Relaxed surfaces of MgLi2Ga (P4/nmm)

Miller indices refer to the conventional cell with roughly a = 4.6 Å, c = 6.5 Å. A slab's termination, or an adsorbate's site, needn't be the most stable one. Unless it was free, the lattice is the bulk crystal's, which may come from another functional.

A (001) slab (8 Ga, 16 Li and 8 Mg atoms), relaxed in r2SCAN:
32
Lattice="4.5533 0 0 0 9.1066 0 0 0 27.3669" pbc="T T F"
Li 1.138 5.696 7.023
Li 3.415 2.948 7.503
Li 3.415 8.467 7.529
Ga 1.138 3.657 8.71
Li 3.415 5.699 8.736
Ga 1.138 7.729 8.722
Mg 1.138 1.137 10.029
Mg 3.415 3.383 10.417
Mg 3.415 7.995 10.439
Mg 1.138 5.692 10.592
Ga 3.415 1.142 12.107
Li 1.138 3.277 12.191
Ga 3.415 5.68 12.201
Li 1.138 8.114 12.209
Li 3.415 3.397 13.628
Li 1.138 1.156 13.739
Li 1.138 5.675 13.682
Li 3.415 7.985 13.685
Li 3.415 1.277 15.176
Li 3.415 5.546 15.158
Ga 1.138 7.98 15.166
Ga 1.138 3.411 15.26
Mg 3.415 7.968 16.775
Mg 1.138 1.171 16.95
Mg 1.138 5.665 16.928
Mg 3.415 3.416 17.337
Ga 3.415 5.93 18.645
Li 1.138 7.961 18.631
Ga 3.415 0.896 18.657
Li 1.138 5.193 19.838
Li 1.138 1.606 19.863
Li 3.415 7.963 20.343

A (001) slab (4 Ga, 8 Li and 4 Mg atoms), relaxed in r2SCAN with the first 8 atoms held:
16
Lattice="4.5533 0 0 0 4.5533 0 0 0 25.9459" pbc="T T F"
Mg 3.415 1.138 10.422
Mg 1.138 3.415 10.422
Ga 3.415 3.415 12.154
Li 1.138 1.138 12.262
Li 3.415 1.138 13.683
Li 1.138 3.415 13.683
Li 3.415 3.415 15.104
Ga 1.138 1.138 15.213
Li 3.415 1.138 7.178
Li 1.138 3.415 7.178
Ga 1.138 1.138 8.628
Li 3.415 3.415 8.782
Mg 3.415 1.138 16.941
Mg 1.138 3.415 16.941
Ga 3.415 3.415 18.581
Li 1.138 1.138 19.057

A (100) slab (6 Ga, 12 Li and 6 Mg atoms), relaxed in r2SCAN:
24
Lattice="4.5533 0 0 0 6.5234 0 0 0 25.7033" pbc="T T F"
Li 3.415 3.412 6.948
Mg 3.415 6.377 7.162
Li 1.138 1.814 7.281
Ga 1.138 4.792 7.319
Ga 3.415 1.747 9.25
Li 3.415 4.655 9.443
Mg 1.138 0.007 9.49
Li 1.138 3.249 9.517
Mg 3.415 0.012 11.689
Li 3.415 3.235 11.685
Ga 1.138 4.797 11.749
Li 1.138 1.838 11.787
Li 3.415 4.685 13.916
Ga 3.415 1.727 13.955
Li 1.138 3.289 14.018
Mg 1.138 6.511 14.014
Li 3.415 3.274 16.186
Mg 3.415 6.517 16.213
Li 1.138 1.868 16.26
Ga 1.138 4.776 16.454
Ga 3.415 1.731 18.384
Li 3.415 4.709 18.422
Mg 1.138 0.146 18.542
Li 1.138 3.112 18.755

A (101) slab (6 Ga, 12 Li and 6 Mg atoms), relaxed in r2SCAN:
24
Lattice="4.5533 0 0 0 7.9554 0 0 0 25.2809" pbc="T T F"
Li 3.415 7.483 7.383
Li 1.138 1.56 7.645
Mg 3.415 4.559 8.036
Ga 1.138 6.157 8.715
Ga 3.415 1.944 8.974
Mg 1.138 3.464 9.854
Li 3.415 7.292 9.914
Li 1.138 0.656 10.343
Li 3.415 4.84 11.03
Li 1.138 6.126 11.576
Mg 3.415 2.057 11.768
Ga 3.415 7.247 12.599
Ga 1.138 3.588 12.682
Mg 1.138 0.824 13.513
Li 3.415 4.709 13.705
Li 1.138 5.995 14.251
Li 3.415 2.225 14.938
Li 1.138 3.543 15.367
Mg 3.415 7.371 15.427
Ga 1.138 0.937 16.307
Ga 3.415 4.679 16.566
Mg 1.138 6.276 17.245
Li 3.415 1.32 17.636
Li 1.138 3.352 17.898

A (112) slab (10 Ga, 20 Li and 10 Mg atoms), relaxed in r2SCAN:
40
Lattice="6.4394 0 0 0 9.1663 0 0 0 23.7804" pbc="T T F"
Li 1.782 0.065 7.213
Li 4.657 0.065 7.213
Li 0 2.284 7.262
Ga 3.22 2.347 7.337
Mg 1.698 4.673 7.305
Mg 4.741 4.673 7.305
Li 0 7.025 7.537
Ga 3.22 6.968 7.563
Ga 0 0.049 9.398
Li 3.22 9.115 9.477
Mg 1.615 2.398 9.634
Mg 4.825 2.398 9.634
Ga 0 4.752 9.616
Li 1.575 6.987 9.658
Li 4.864 6.987 9.658
Li 3.22 4.828 9.755
Li 0 6.829 11.755
Ga 3.22 6.923 11.79
Mg 1.593 0.119 11.89
Mg 4.847 0.119 11.89
Li 1.625 4.702 11.89
Li 4.815 4.702 11.89
Ga 3.22 2.481 11.991
Li 0 2.575 12.026
Li 3.22 4.576 14.025
Li 1.575 2.417 14.123
Li 4.864 2.417 14.123
Mg 1.615 7.006 14.147
Mg 4.825 7.006 14.147
Ga 0 4.652 14.165
Li 3.22 0.289 14.304
Ga 0 0.188 14.382
Li 0 2.379 16.243
Ga 3.22 2.436 16.217
Ga 3.22 7.057 16.443
Mg 1.698 4.731 16.476
Mg 4.741 4.731 16.476
Li 0 7.121 16.518
Li 1.782 0.173 16.568
Li 4.657 0.173 16.568

A (201) slab (10 Ga, 20 Li and 10 Mg atoms), relaxed in r2SCAN:
40
Lattice="4.5533 0 0 0 13.8186 0 0 0 25.0676" pbc="T T F"
Mg 3.415 13.313 7.386
Ga 1.138 1.139 7.902
Li 3.415 8.261 7.92
Li 1.138 10.08 7.908
Li 3.415 2.499 7.98
Li 1.138 3.998 8.751
Ga 3.415 10.964 8.911
Mg 3.415 5.825 9.442
Mg 1.138 12.631 9.38
Ga 1.138 7.413 9.581
Li 3.415 0.62 10.036
Li 1.138 1.955 10.414
Li 3.415 8.742 10.442
Li 1.138 10.133 10.672
Ga 3.415 3.412 10.79
Mg 1.138 5.075 11.451
Mg 3.415 11.931 11.532
Ga 1.138 13.645 12.048
Li 3.415 6.742 12.194
Li 1.138 8.058 12.422
Li 3.415 1.26 12.646
Li 1.138 2.576 12.873
Ga 3.415 9.491 13.019
Mg 1.138 11.206 13.535
Mg 3.415 4.243 13.617
Ga 1.138 5.905 14.278
Li 3.415 13.004 14.396
Li 1.138 0.576 14.625
Li 3.415 7.363 14.654
Li 1.138 8.698 15.032
Ga 3.415 1.905 15.487
Mg 1.138 3.492 15.626
Mg 3.415 10.505 15.687
Ga 1.138 12.173 16.157
Li 3.415 5.32 16.316
Li 1.138 1.057 17.148
Li 1.138 6.819 17.088
Ga 3.415 8.179 17.166
Li 3.415 13.056 17.159
Mg 1.138 9.823 17.681

A (113) slab (24 Ga, 48 Li and 24 Mg atoms), relaxed in r2SCAN:
96
Lattice="12.0921 0 0 -3.4291 12.4138 0 0 0 25.132" pbc="T T F"
Li 9.834 4.399 7.246
Li 10.76 1.356 7.26
Li -0.857 6.872 7.541
Li -2.467 12.057 7.454
Ga 0.205 3.476 7.629
Ga -1.177 9.65 7.834
Mg 2.851 2.523 7.954
Mg 2.09 5.514 7.989
Mg 1.386 8.788 8.054
Mg 0.496 11.791 8.055
Li 5.641 1.655 8.607
Ga 4.68 4.582 8.629
Li 3.992 7.689 8.649
Ga 3.031 10.903 8.697
Li 6.6 6.594 8.818
Li 5.639 10.09 8.796
Li 8.28 0.53 8.911
Li 7.342 3.848 8.947
Li 8.412 8.965 8.938
Ga 7.399 12.042 9.348
Ga 9.123 5.866 9.396
Li 9.925 2.796 9.497
Mg 0.494 1.758 9.846
Mg -0.358 4.964 9.92
Mg -2.032 11.116 10.037
Mg -1.172 8.024 10.068
Ga 3.174 0.906 10.345
Ga 1.484 7.081 10.344
Li 2.323 3.949 10.451
Li 0.683 10.218 10.506
Li 3.967 6.106 10.722
Li 3.168 9.182 10.725
Li 4.858 2.973 10.763
Li 2.285 12.401 10.756
Ga 5.69 8.212 10.924
Ga 7.417 2.081 11.04
Li 4.747 11.325 11.018
Li 6.407 5.127 11.063
Mg 7.459 10.367 11.613
Mg 10.022 1.051 11.714
Mg 8.289 7.323 11.655
Mg 9.118 4.256 11.771
Ga -0.315 3.25 12.235
Li 0.599 0.176 12.309
Ga -1.984 9.472 12.334
Li -1.116 6.37 12.365
Li 2.26 2.287 12.541
Li 1.402 5.394 12.531
Li 0.583 8.516 12.601
Li -0.275 11.622 12.591
Li 4.815 1.32 12.823
Ga 3.969 4.437 12.798
Li 3.101 7.539 12.767
Ga 2.3 10.659 12.897
Mg 7.484 0.444 13.418
Mg 4.959 9.653 13.361
Mg 6.618 3.543 13.519
Mg 5.788 6.586 13.477
Li 9.33 2.584 14.114
Li 7.67 8.782 14.069
Ga 6.66 11.828 14.092
Ga 8.388 5.697 14.208
Li -0.3 1.508 14.376
Li -1.183 4.728 14.407
Li -1.982 7.804 14.41
Li -2.873 10.936 14.369
Li 1.302 3.692 14.626
Li -0.338 9.96 14.681
Ga 2.24 0.589 14.787
Ga 0.501 6.829 14.789
Mg 4.017 2.793 15.095
Mg 3.157 5.885 15.064
Mg 2.343 8.946 15.212
Mg 1.491 12.151 15.286
Li 4.152 11.113 15.635
Ga 4.954 8.043 15.736
Ga 6.678 1.868 15.784
Li 9.226 0.965 16.221
Li 5.665 4.945 16.194
Li 6.735 10.062 16.185
Li 8.438 3.82 16.336
Li 7.477 7.315 16.314
Ga 11.046 3.006 16.436
Li 10.085 6.22 16.483
Ga 9.397 9.328 16.503
Li 8.436 12.254 16.525
Mg 1.489 2.119 17.077
Mg 0.599 5.121 17.078
Mg -0.105 8.395 17.143
Mg -0.866 11.386 17.178
Ga 3.162 4.26 17.298
Ga 1.78 10.433 17.503
Li 2.842 7.038 17.591
Li 4.452 1.853 17.678
Li 6.746 0.14 17.872
Li 4.243 9.51 17.886

A (111) slab (16 Ga, 32 Li and 16 Mg atoms), relaxed in r2SCAN:
64
Lattice="7.9554 0 0 2.7431 11.7768 0 0 0 25.8687" pbc="T T F"
Li 0.838 2.193 7.142
Li 7.421 5.033 7.195
Li 4.826 6.159 7.932
Li 10.509 11.291 7.881
Ga 6.248 2.735 7.952
Ga 3.278 8.578 8.215
Mg 4.823 0.433 8.515
Mg 3.536 3.302 8.531
Mg 1.98 6.221 8.624
Mg 8.613 9.09 8.59
Li 5.65 9.793 8.558
Ga 2.069 0.897 9.171
Ga 7.265 6.756 9.303
Li 8.567 3.752 9.372
Li 7.462 1.389 9.997
Li 6.01 4.501 9.986
Li 4.783 7.529 10.168
Li 3.534 10.388 10.178
Li 4.97 2.152 10.833
Ga 3.49 5.134 10.783
Ga 8.9 10.918 10.768
Li 2.219 8.1 10.935
Mg 6.144 11.466 11.333
Mg 7.342 8.59 11.439
Mg 2.154 2.672 11.457
Mg 8.729 5.656 11.524
Ga 7.367 3.216 12.105
Li 5.929 6.143 12.126
Li 0.666 0.28 12.229
Ga 4.678 9.192 12.291
Li 6.096 0.906 12.874
Li 4.789 3.846 12.895
Li 3.44 6.838 12.974
Li 10.089 9.778 12.995
Ga 3.551 1.492 13.578
Li 7.563 10.405 13.64
Li 2.3 4.541 13.743
Ga 8.818 7.468 13.763
Mg 7.456 5.028 14.345
Mg 0.887 2.094 14.43
Mg 6.075 8.012 14.412
Mg 4.828 10.995 14.536
Li 6.011 2.584 14.934
Li 3.26 8.532 15.036
Ga 4.739 5.55 15.086
Ga 10.028 11.543 15.101
Li 4.695 0.296 15.691
Li 3.447 3.155 15.701
Li 2.22 6.183 15.882
Li 8.722 9.295 15.872
Li 7.617 6.932 16.497
Ga 0.964 3.928 16.566
Ga 6.16 9.787 16.697
Mg 6.25 4.463 17.245
Li 2.579 0.891 17.31
Mg 7.572 1.594 17.278
Mg 4.693 7.382 17.338
Mg 3.406 10.251 17.354
Ga 4.952 2.106 17.654
Li 3.404 4.525 17.937
Ga 1.981 7.949 17.917
Li 8.419 11.17 17.987
Li 8.763 5.651 18.674
Li 7.392 8.491 18.727

A (312) slab (16 Ga, 32 Li and 16 Mg atoms), relaxed in r2SCAN:
64
Lattice="9.1663 0 0 0.1189 11.2014 0 0 0 24.8579" pbc="T T F"
Li 5.631 0.909 7.141
Li 1.243 7.127 7.158
Mg 5.751 6.397 7.371
Ga 5.726 3.552 7.518
Li 3.409 4.707 8.294
Li 8.148 10.002 8.308
Mg 8.065 4.644 8.445
Li 3.47 1.895 8.484
Mg 3.462 10.082 8.496
Li 7.931 1.73 8.579
Ga 8.132 7.352 8.598
Ga 3.469 7.319 8.673
Li 1.219 8.508 9.611
Ga 1.055 0.052 9.692
Mg 5.804 8.364 9.726
Ga 5.857 11.195 9.67
Mg 1.103 2.828 9.843
Li 1.294 5.826 9.78
Li 5.698 2.662 9.953
Li 5.599 5.401 9.988
Li 8.256 9.337 10.935
Ga 3.453 3.738 10.971
Mg 3.375 0.839 11.137
Li 7.986 0.824 11.062
Ga 7.917 3.59 11.166
Li 3.477 6.436 11.185
Mg 7.999 6.441 11.2
Li 3.364 9.042 11.152
Ga 1.236 7.498 12.308
Li 1.241 10.26 12.324
Li 5.863 1.868 12.394
Mg 5.779 10.178 12.38
Li 0.922 1.762 12.464
Li 5.663 4.571 12.534
Mg 1.126 4.653 12.478
Ga 5.668 7.333 12.55
Ga 8.035 0.039 13.692
Mg 3.41 2.79 13.721
Li 3.541 5.79 13.706
Li 3.427 8.395 13.673
Mg 8.072 8.39 13.658
Li 7.965 2.806 13.796
Li 7.815 5.494 13.923
Ga 3.451 11.094 13.887
Li 1.088 0.968 14.905
Li 1.305 9.43 14.87
Mg 5.682 0.802 15.015
Mg 1.1 6.467 15.132
Li 5.611 9.005 15.078
Ga 1.047 3.636 15.188
Ga 5.731 3.578 15.166
Li 5.686 6.323 15.247
Ga 3.435 7.512 16.185
Li 8.021 1.9 16.279
Ga 7.939 7.479 16.26
Li 3.316 1.735 16.374
Mg 3.442 4.749 16.362
Mg 8.005 10.187 16.413
Li 7.923 4.829 16.55
Li 3.495 10.124 16.564
Ga 1.059 0.078 17.34
Mg 1.154 8.435 17.487
Li 1.154 2.721 17.717
Li 5.662 7.704 17.7
